Relaxed surfaces of Cs3CO3Cl (R-3c)

Miller indices refer to the conventional cell with roughly a = 9.7 Å, c = 17.2 Å. A slab's termination, or an adsorbate's site, needn't be the most stable one. Unless it was free, the lattice is the bulk crystal's, which may come from another functional.

A (10-14) slab (8 C, 8 Cl, 24 Cs and 24 O atoms), relaxed in r2SCAN+rVV10:
64
Lattice="9.6894 0 0 0 12.2722 0 0 0 29.149" pbc="T T F"
Cs 8.486 3.827 8.168
Cs 1.204 9.963 8.168
Cl 5.115 3.968 8.813
Cl 4.575 10.104 8.813
O 0.921 2.172 9.25
O 8.768 8.308 9.25
Cs 3.586 0.992 9.474
Cs 6.104 7.128 9.474
C 0.163 1.19 9.61
C 9.526 7.326 9.61
O 8.576 1.353 9.706
O 1.114 7.489 9.706
O 0.69 0.027 9.868
O 9 6.163 9.868
Cs 2.042 4.779 10.434
Cs 7.647 10.915 10.434
Cs 6.632 2.719 11.612
Cs 3.057 8.856 11.612
O 4.194 1.083 12.41
O 5.495 7.219 12.41
C 4.83 0.027 12.811
O 3.565 6.134 12.773
C 4.859 6.163 12.811
O 6.124 12.27 12.773
Cs 1.381 0.055 12.868
Cl 0.1 3.195 12.865
Cs 8.308 6.191 12.868
Cl 9.589 9.331 12.865
O 5.52 5.13 13.229
O 4.17 11.266 13.229
Cs 3.182 3.486 14.126
Cs 6.508 9.622 14.126
Cs 8.027 1.216 15.023
Cs 1.663 7.352 15.023
O 9.015 5.708 15.92
O 0.675 11.844 15.92
Cl 4.945 1.506 16.284
Cs 6.226 4.647 16.281
C 9.675 4.675 16.338
Cl 4.745 7.642 16.284
C 0.014 10.811 16.338
Cs 3.463 10.783 16.281
O 1.28 4.703 16.376
O 8.41 10.84 16.376
O 9.039 3.618 16.739
O 0.65 9.754 16.739
Cs 1.788 1.982 17.537
Cs 7.902 8.118 17.537
Cs 2.802 6.059 18.715
Cs 6.887 12.195 18.715
O 5.535 4.675 19.281
O 4.155 10.811 19.281
O 3.731 3.348 19.443
O 5.958 9.484 19.443
C 5.008 3.511 19.539
C 4.682 9.648 19.539
Cs 8.43 3.709 19.675
Cs 1.259 9.846 19.675
O 5.766 2.53 19.899
O 3.923 8.666 19.899
Cl 0.27 0.734 20.336
Cl 9.42 6.87 20.336
Cs 3.641 0.874 20.981
Cs 6.048 7.011 20.981
